Relaxed structures: amorphous Si36Sb10Se40S14

A learned potential made each cell by melting and quenching, and DFT then relaxed it at 0 K.

A cell of the glass, with its volume free (14 S, 10 Sb, 40 Se and 36 Si atoms), relaxed in r2SCAN+rVV10:
100
Lattice="14.3505 0 0 0 14.3505 0 0 0 14.3505" pbc="T T T"
Se 3.109 13.686 0.167
Se 2.564 3.017 0.284
Se 11.993 4.295 0.348
Se 6.556 11.93 0.316
Si 10.791 6.237 0.532
Si 3.051 9.029 0.506
Si 9.009 0.221 0.713
Si 4.106 1.375 0.67
Se 0.031 0.492 1.19
Se 8.904 2.443 1.315
Se 2.982 6.935 1.445
Si 12.163 0.779 1.514
S 7.187 8.019 1.496
Se 9.999 10.323 1.52
Si 11.119 2.845 1.877
Si 1.165 2.402 1.997
Se 3.639 10.614 2.046
Si 9.039 8.472 2.472
S 8.29 13.5 2.457
S 10.325 6.73 2.578
Se 4.973 1.279 2.74
Se 14.115 8.091 3.116
Sb 0.105 4.359 3.236
Si 1.979 7.555 3.422
Se 11.765 13.789 3.412
Se 4.026 4.3 3.799
Sb 2.762 2.017 4.038
Si 3.241 9.446 3.989
Se 0.435 11.809 3.998
Si 9.511 14.136 4.033
Sb 11.909 3.621 4.264
S 8.62 9.203 4.441
S 11.713 10.225 4.548
Si 13.803 9.833 4.574
Se 4.014 12.907 4.641
S 5.138 8.8 4.737
Si 2.811 5.887 4.885
Sb 13.252 1.201 4.963
Se 9.23 1.793 5.07
Se 7.921 5.69 5.134
Si 2.395 11.339 5.089
Se 9.206 12.755 5.778
Si 8.879 7.611 5.862
Si 4.431 7.197 5.981
S 10.938 7.313 6.413
Se 1.364 5.094 6.463
Si 11.776 9.292 6.473
Si 9.941 0.362 6.769
Si 6.434 6.272 6.839
Se 14.033 9.135 6.757
Si 3.75 13.076 6.886
Se 12.191 0.306 7.163
S 2.145 11.689 7.186
Se 3.209 8.254 7.639
Se 3.352 0.847 7.674
Se 7.584 8.13 7.673
S 10.785 10.636 7.824
Se 10.791 3.647 8.24
Si 2.064 6.369 8.236
Se 5.527 12.527 8.199
Sb 6.325 4.18 8.328
Se 8.628 0.563 8.605
Se 0.25 3.281 9.386
S 0.327 6.982 9.35
Si 4.464 14.176 9.398
Se 3.386 5.065 9.573
Si 9.83 2.163 9.718
Si 11.456 10.427 9.848
Si 12.386 3.312 9.867
Sb 8.163 5.347 9.884
S 13.539 10.769 10.1
S 5.849 1.128 10.385
Si 0.055 5.241 10.588
Se 10.808 8.429 10.685
Se 11.707 1.34 10.754
Se 10.442 12.261 10.843
Se 2.787 13.423 10.756
Se 6.906 11.023 11.034
Sb 2.757 8.931 11.097
Se 12.249 5.128 11.243
Se 8.604 3.178 11.323
Si 3.106 6.3 11.526
Sb 6.315 7.654 11.947
Si 8.765 11.631 12.284
Si 5.94 0.334 12.379
Se 1.252 5.356 12.507
Sb 13.393 11.05 12.565
Si 4.144 13.213 12.568
Si 11.493 9.145 12.783
Si 5.389 11.264 12.805
Se 4.833 5.682 12.885
Si 4.486 9.161 13.009
Sb 0.926 8.921 13.266
Si 7.744 13.469 13.37
S 9.122 6.087 13.57
Si 9.467 9.825 13.69
S 5.782 1.926 13.788
Si 8.034 7.92 13.877
Se 12.489 7.539 14.073
Se 11.07 13.963 14.248

A cell of the glass, with its volume free (14 S, 10 Sb, 40 Se and 36 Si atoms), relaxed in r2SCAN+rVV10:
100
Lattice="14.628 0 0 0 14.628 0 0 0 14.628" pbc="T T T"
Si 9.549 10.47 0.085
Se 8.082 12.269 0.237
S 13.602 11.239 0.396
Si 8.335 8.438 0.568
Se 8.908 3.377 1.044
Si 12.951 3.246 1.186
Se 4.785 7.68 1.389
Si 6.331 9.326 1.392
Si 12.48 9.684 1.419
Si 11.109 6.539 1.638
Si 10.898 4.193 1.787
Se 14.317 5.032 1.786
S 1.148 8.357 1.787
Sb 14.196 1.104 1.974
Se 10.554 10.701 2.127
Se 9.079 7.31 2.407
Sb 12.073 13.818 2.361
Se 3.085 1.954 2.503
Si 13.928 8.517 2.932
Si 7.73 3.429 3.013
Se 3.045 11.195 2.963
Se 6.818 1.32 3.142
Se 5.802 4.66 3.103
Si 12.927 6.417 3.057
Se 6.736 10.257 3.426
Si 2.008 9.223 3.526
Si 4.977 2.595 3.579
Se 10.329 0.609 3.672
Si 10.97 4.075 4.171
Si 4.628 10.284 4.33
Si 13.946 1.633 4.472
Sb 13.158 12.307 4.569
Si 2.493 1.767 4.735
Se 3.701 8.225 4.691
Se 8.789 4.313 4.837
Si 11.681 1.989 4.888
Se 0.185 9.239 4.893
Se 12.371 5.627 5.115
Se 11.04 9.284 5.115
Se 0.788 3.175 5.311
Se 2.149 14.196 5.291
Si 14.499 14.301 5.549
S 4.321 2.437 5.608
Se 4.793 11.68 6.121
Sb 8.762 12.533 6.086
Sb 8.338 0.771 6.363
Si 11.388 12.599 6.477
Se 6.522 8.443 6.618
S 11.221 1.8 6.987
Si 11.589 9.321 7.221
Si 12.055 14.533 7.623
Si 5.898 10.404 7.727
S 14.19 14.57 7.664
Se 6.622 4.838 7.812
S 13.075 7.879 7.926
S 12.206 11.26 7.958
Se 10.564 5.06 8.062
Si 5.953 6.979 8.257
Se 3.748 6.504 8.706
Se 9.92 8.673 8.722
Sb 8.027 11.619 8.715
Se 4.478 13.869 8.747
Sb 7.387 1.459 8.751
Se 3.468 2.735 8.832
Si 11.417 7.015 8.937
Si 4.818 4.53 9.214
Sb 3.812 9.822 9.251
Si 6.673 13.764 9.429
Se 11.261 14.229 9.746
S 13.061 2.984 9.769
Si 11.371 4.276 10.029
Se 7.029 7.702 10.174
Sb 3.251 12.361 10.427
Se 1.065 0.865 10.495
Si 11.841 1.551 10.778
Si 2.596 2.458 10.949
Se 11.906 6.244 11.048
S 5.77 4.523 11.134
Si 5.27 8.768 11.124
Se 9.986 2.862 11.166
S 6.669 13.947 11.625
Se 2.08 4.563 11.724
Se 14.045 12.327 11.783
Si 5.266 12.459 12.056
Se 6.597 10.453 12.199
S 3.968 1.909 12.503
Si 4.181 4.049 12.465
S 4.076 7.686 12.517
Se 10.758 10.774 12.741
Si 12.849 0.955 12.819
Sb 0.565 14.445 12.841
Si 12.455 12.168 13.412
Se 13.071 3.144 13.526
Se 7.634 7.067 13.474
S 11.516 14.119 13.738
Si 5.394 6.82 13.995
Se 4.445 12.527 14.218
S 4.773 4.788 14.362
Si 6.172 11.097 14.507
Se 11.939 7.909 14.591

A cell of the glass, with its volume free (14 S, 10 Sb, 40 Se and 36 Si atoms), relaxed in r2SCAN+rVV10:
100
Lattice="14.0961 0 0 0 14.0961 0 0 0 14.0961" pbc="T T T"
Se 1.263 11.582 0.007
Se 11.735 10.861 0.12
Se 11.44 7.217 0.278
Se 9.765 2.418 0.62
S 5.527 6.57 0.57
Se 3.385 2.889 0.661
Se 8.046 9.172 0.744
Sb 12.643 13.468 0.807
Si 4.717 12.46 1.202
Se 13.408 2.162 1.37
Se 4.461 10.236 1.639
Se 6.93 12.734 1.69
Si 6.684 10.464 2.075
Si 12.41 7.806 2.249
Se 2.866 7.225 2.325
S 6.482 3.587 2.42
Si 6.295 5.733 2.388
S 14.08 9.149 2.416
Se 3.058 13.482 2.393
Si 4.411 3.049 2.692
Si 8.689 8.352 2.768
Se 10.962 13.843 2.764
Se 8.494 6.107 2.979
Se 13.357 5.982 3.178
Si 12.418 1.403 3.382
Se 10.813 8.992 3.39
Si 0.97 7.562 3.532
Si 3.963 0.996 3.778
Si 4.521 6.433 3.763
Se 1.29 3.67 4.067
Se 7.375 9.615 4.124
Se 11.308 3.131 4.354
Si 3.486 4.469 4.375
Se 0.021 0.268 4.471
Se 7.704 0.65 4.656
Si 1.883 1.642 4.856
Si 5.573 0.15 5.312
Se 5.558 11.94 5.334
S 1.997 11.587 5.566
S 4.896 3.455 5.733
Se 4.836 7.383 5.783
Si 1.213 7.682 5.89
Sb 12.628 9.873 6.105
Si 2.928 6.048 6.189
Si 10.972 2.405 6.543
Sb 12.861 7.009 6.542
Se 10.83 0.131 6.718
Si 8.64 0.853 6.741
Sb 8.987 8.066 6.688
Si 3.803 11.731 6.732
Si 1.734 9.847 6.8
S 2.074 1.625 7.011
S 8.978 2.944 7.097
Sb 10.085 10.511 7.294
Si 3.665 3.026 7.389
Si 5.472 0.362 7.653
Se 12.453 3.602 7.755
S 3.655 9.895 7.76
S 7.157 9.14 8.02
Se 2.778 4.944 8.296
Se 0.007 10.363 8.253
S 3.967 13.128 8.352
Se 7.553 13.805 8.374
S 5.163 2.212 8.691
Se 6.456 5.83 9.349
Sb 13.451 7.396 9.333
Si 7.409 7.924 9.694
Se 2.19 7.962 9.711
Sb 13.551 2.292 9.758
Sb 10.921 9.478 9.91
Si 13.888 4.882 10.344
S 9.402 7.587 10.4
S 2.34 11.423 10.747
Se 9.701 2.52 10.89
Si 5.336 6.548 11.197
Se 13.029 12.613 11.17
Sb 3.022 2.669 11.28
Se 11.915 5.509 11.441
Se 6.049 8.717 11.365
Si 3.014 6.67 11.458
Si 1.838 9.464 11.468
Si 11.779 2.061 11.78
Si 1.557 4.842 11.916
S 13.85 9.176 11.937
Se 9.474 13.197 12.015
Sb 9.714 10.638 12.293
Se 1.496 0.754 12.421
Si 2.435 12.727 12.502
Si 11.588 13.909 12.466
Si 8.565 2.96 12.832
Si 13.512 11.075 12.773
Se 6.682 1.643 12.901
Se 8.263 5.201 12.917
Si 6.005 5.283 13.044
Se 4.646 12.868 13.023
Si 4.937 3.145 13.122
Se 2.987 8.363 13.073
Si 12.556 5.337 13.622
Si 11.815 3.108 13.972
Se 0.716 5.239 14.039

A cell of the glass, with its volume free (14 S, 10 Sb, 40 Se and 36 Si atoms), relaxed in r2SCAN+rVV10:
100
Lattice="14.1289 0 0 0 14.1289 0 0 0 14.1289" pbc="T T T"
Se 3.182 0.703 0.237
Sb 13.348 2.517 0.423
Se 9.382 7.848 0.445
Se 1.386 9.519 0.54
Si 10.059 9.986 0.67
Sb 1.531 12.915 0.67
Se 13.097 6.597 0.845
Sb 10.646 3.513 0.889
Se 5.899 12.287 0.898
S 9.717 14.056 1.195
Se 12.071 10.76 1.394
S 2.445 6.698 1.843
Si 0.621 7.801 1.847
Se 4.041 3.702 1.972
Se 5.894 8.694 2.039
Sb 13.465 0.118 2.063
Si 3.24 1.581 2.34
Si 6.583 10.789 2.412
Si 0.24 3.501 2.626
Se 8.98 10.744 2.696
Se 7.847 2.739 2.808
Si 2.19 4.775 2.753
Si 4.657 12.816 2.812
Se 2.563 12.005 2.927
Se 6.537 5.69 3.275
S 4.906 0.685 3.41
Se 14.11 9.116 3.643
Sb 9.263 0.515 3.676
Sb 1.126 1.392 3.887
Se 12.978 4.865 3.885
Se 10.665 7.341 3.909
Si 6.766 7.832 4.014
Si 8.953 8.817 4.176
S 5.864 11.669 4.209
Se 11.212 1.871 4.53
Si 7.367 3.974 4.591
Se 3.131 8.644 4.679
Se 2.492 4.834 5.041
Si 12.412 8.369 5.05
Sb 12.025 13.664 5.345
Si 0.305 5.167 5.632
Se 5.98 2.859 6.055
Se 8.911 4.724 6.081
Sb 5.321 8.714 6.083
Si 9.406 9.935 6.173
Se 11.685 10.181 6.278
Si 13.934 7.328 6.486
S 8.496 11.848 6.467
Si 1.898 8.406 6.562
Se 5.023 6.343 7.107
Se 0.453 1.666 7.408
Si 7.637 3.439 7.513
Si 14.088 3.883 7.519
S 1.778 10.357 7.455
Se 11.805 4.099 7.683
S 8.345 8.839 7.707
Se 11.596 13.625 7.998
Si 3.049 6.968 8.073
Si 7.736 10.86 8.211
Se 8.456 1.414 8.253
S 13.134 7.185 8.527
Se 3.506 3.34 8.639
Se 5.569 11.342 8.653
Si 13.007 1.016 8.944
Se 7.18 4.875 9.219
Sb 1.633 5.034 9.262
Si 1.938 9.557 9.428
Si 11.672 2.892 9.622
S 1.85 13.098 9.634
S 3.571 8.235 9.757
Si 14.018 8.577 9.913
Se 9.077 11.57 9.9
Si 9.538 2.144 10.18
Se 12.633 10.383 10.241
Si 0.39 0.234 10.559
Se 5.053 0.726 10.571
Si 3.495 2.404 10.687
Se 9.842 7.958 10.748
Si 7.843 3.529 10.914
Si 1.979 11.366 10.906
Sb 5.998 11.723 11.235
Se 12.226 4.434 11.263
Si 8.745 9.852 11.409
Se 1.373 2.082 11.536
S 0.241 7.397 11.688
S 6.72 9.366 11.674
Se 10.015 0.625 11.872
Si 6.13 2.284 11.904
Si 13.959 11.34 11.879
S 4.444 3.595 12.213
S 13.441 13.392 12.183
Se 3.674 11.268 12.396
Se 8.247 4.968 12.618
Si 10.69 7.242 12.75
Si 10.557 4.878 12.806
Se 9.623 11.263 13.015
Si 12.866 7.934 13.112
Si 13.467 10.049 13.806
Se 6.911 1.489 13.903
Si 9.254 1.498 13.931

A cell of the glass, with its volume free (14 S, 10 Sb, 40 Se and 36 Si atoms), relaxed in r2SCAN+rVV10:
100
Lattice="14.4972 0 0 0 14.4972 0 0 0 14.4972" pbc="T T T"
Si 13.369 1.136 0.008
Se 2.166 13.898 0.163
Se 8.549 6.662 0.319
Se 11.394 4.402 0.413
Si 11.857 9.721 0.444
Si 13.432 3.399 0.59
Si 0.777 6.588 0.686
Si 6.601 2.3 0.917
Si 3.736 0.812 0.966
Se 3.046 6.431 1.09
Si 8.114 4.644 1.214
S 13.814 9.924 1.291
S 6.06 4.25 1.633
Se 2.938 2.803 1.79
Se 10.725 13.048 2.002
S 10.468 9.593 2.059
Sb 13.311 13.999 2.106
S 5.246 12.157 2.452
Si 11.107 4.831 2.628
Si 5.015 14.28 2.624
Se 7 0.887 2.694
Si 14.109 3.802 2.798
Si 14.246 6.158 2.792
S 9.059 4.602 3.131
Se 12.053 6.855 3.074
Se 1.753 11.369 3.331
Si 11.039 11.184 3.371
Sb 1.208 1.86 3.517
Sb 11.209 0.598 3.668
Si 3.766 12.13 4.002
Se 12.226 3.453 4.105
S 12.954 11.374 4.258
Se 2.722 7.899 4.394
Se 3.808 14.351 4.567
Si 0.69 6.935 4.789
Se 4.233 3.967 5.03
Si 2.257 9.994 5.12
Se 9.567 11.033 5.07
Se 9.138 7.292 5.247
Si 2.16 3.179 5.619
S 4.154 10.867 5.665
Sb 12.218 13.139 5.875
Se 0.25 13.967 5.875
Si 1.075 5.146 6.298
S 5.884 6.811 6.309
Se 8.239 3.924 6.359
Sb 13.677 8.159 6.577
Sb 10.671 9.099 6.624
Si 7.894 6.17 6.736
Se 6.159 0.992 6.909
Si 4.545 5.246 6.924
Se 0.847 10.124 6.89
Se 2.457 1.826 7.443
Se 13.605 4.857 7.441
Se 8.899 13.209 7.582
Si 0.434 0.784 7.741
Sb 12.784 2.304 7.766
Se 2.599 6.11 7.765
Si 6.948 2.885 7.92
Se 7.727 9.867 8.076
Se 12.345 10.849 8.373
Si 7.349 0.055 8.593
Se 5.278 4.145 8.778
S 8.552 6.429 8.779
Si 8.177 11.803 9.219
Se 1.22 13.919 9.468
Si 7.574 8.136 9.611
Se 8.084 1.934 9.682
Se 11.386 14.129 9.66
Se 5.311 8.034 9.818
Se 6.352 12.99 9.942
Si 11.471 11.825 10.15
Si 13.17 2.701 10.303
Sb 1.047 3.799 10.281
Se 13.845 7.485 10.713
S 9.457 11.457 10.876
Se 11.829 4.384 11.114
Si 12.64 0.625 11.255
Si 0.198 14.134 11.511
Si 13.887 5.326 11.593
Se 8.6 8.372 11.622
Si 5.133 6.999 11.831
S 3.01 6.759 11.98
Se 6.174 5.008 12.075
Si 12.685 11.059 12.06
Sb 8.615 5.837 12.334
Se 0.25 12.019 12.389
Si 13.326 8.776 12.498
Sb 2.172 3.23 12.898
Se 11.496 0.735 13.217
Si 0.947 0.914 13.342
S 5.497 8.25 13.534
Si 0.233 4.786 13.736
S 11.737 7.957 13.732
S 11.331 11.385 13.713
Se 5.244 1.388 13.844
Si 3.448 7.8 13.823
Se 2.386 9.786 14.006
Si 0.369 8.772 14.288
Se 8.597 2.785 14.441

A cell of the glass, with its volume free (14 S, 10 Sb, 40 Se and 36 Si atoms), relaxed in r2SCAN+rVV10:
100
Lattice="14.0982 0 0 0 14.0982 0 0 0 14.0982" pbc="T T T"
Si 7.525 3.131 0.319
Si 12.367 0.372 0.383
S 6.037 6.865 0.532
Si 0.778 2.951 0.554
Si 4.161 7.841 0.667
S 13.62 12.741 0.725
Se 5.017 0.021 0.814
Se 11.416 9.988 0.816
Si 9.208 9.367 1.087
Se 10.361 13.655 1.106
Se 13.347 6.548 1.207
Se 7.768 11.09 1.226
Se 4.238 10.022 1.273
Se 9.542 3.367 1.4
Si 1.008 7.941 1.375
Se 13.011 2.2 1.629
Si 11.843 12.045 1.711
Se 2.576 2.799 1.97
S 6.213 3.621 1.974
Se 2.761 6.651 2.039
S 0.575 9.681 2.519
Si 6.111 10.17 2.551
Se 9.019 7.794 2.766
Si 5.74 0.053 2.941
Si 7.958 2.952 2.984
Sb 2.268 12.612 3.142
Se 7.917 0.684 3.264
Si 2.549 1.112 3.613
Si 7.082 8.421 3.882
Si 5.878 12.007 3.999
Se 11.959 12.342 3.979
S 4.584 1.306 4.283
Se 11.266 1.82 4.349
Si 0.084 12.084 4.508
Se 11.861 5.676 4.648
Si 0.253 9.763 4.631
Se 5.954 6.633 4.821
Se 8.417 4.026 4.933
Se 7.981 11.947 4.968
Si 3.847 11.743 5.21
Se 0.319 3.574 5.332
S 12.544 8.831 5.337
Se 3.78 9.417 5.404
Si 12.172 3.536 5.491
Si 1.272 1.513 5.569
Si 7.785 9.771 5.647
Si 9.688 2.346 5.931
Se 1.421 6.671 6.029
Si 13.249 6.885 5.961
Si 1.694 8.964 6.195
Si 0.351 13.545 6.265
S 9.567 8.877 6.416
Se 8.519 0.675 6.758
Sb 7.174 6.181 7.205
S 11.001 3.411 7.288
Sb 6.026 3.468 7.323
Se 2.672 1.709 7.382
Se 4.077 12.381 7.426
Se 12.575 13.466 7.538
Se 6.599 9.859 7.584
Si 2.188 13.593 7.725
S 1.097 9.722 8.099
Se 12.335 6.744 8.214
Si 8.852 9.899 8.179
Sb 12.687 9.447 8.444
S 9.908 11.614 8.435
Se 4.019 4.53 8.759
Si 5.173 6.42 8.931
S 4.029 8.239 9.112
Sb 9.494 1.021 9.29
Se 13.678 2.303 9.364
Si 13.621 0.012 9.468
S 1.475 13.238 9.712
Sb 7.492 3.056 9.818
Sb 7.626 12.997 9.836
Se 8.981 8.427 9.931
Se 1.467 5.847 10.136
Si 13.431 6.582 10.447
Se 12.977 8.749 10.989
Sb 5.855 1.007 11.099
S 6.082 6.791 11.099
Si 4.675 8.479 11.133
Se 12.34 13.176 11.092
Si 13.411 2.591 11.582
Si 8.234 9.773 11.642
Se 5.92 10.282 11.709
Se 8.939 11.907 11.9
Se 9.826 1.829 12.138
Sb 12.285 4.889 12.166
Si 11.896 0.984 12.295
Si 2.137 5.786 12.379
Se 1.289 1.954 12.644
Se 3.897 4.26 12.719
Si 3.043 7.888 12.759
S 7.583 4.606 12.854
Si 5.733 5.592 12.941
Se 8.992 8.248 13.187
Se 1.284 9.157 13.489
Sb 7.329 0.654 13.559
Si 0.262 5.126 13.774
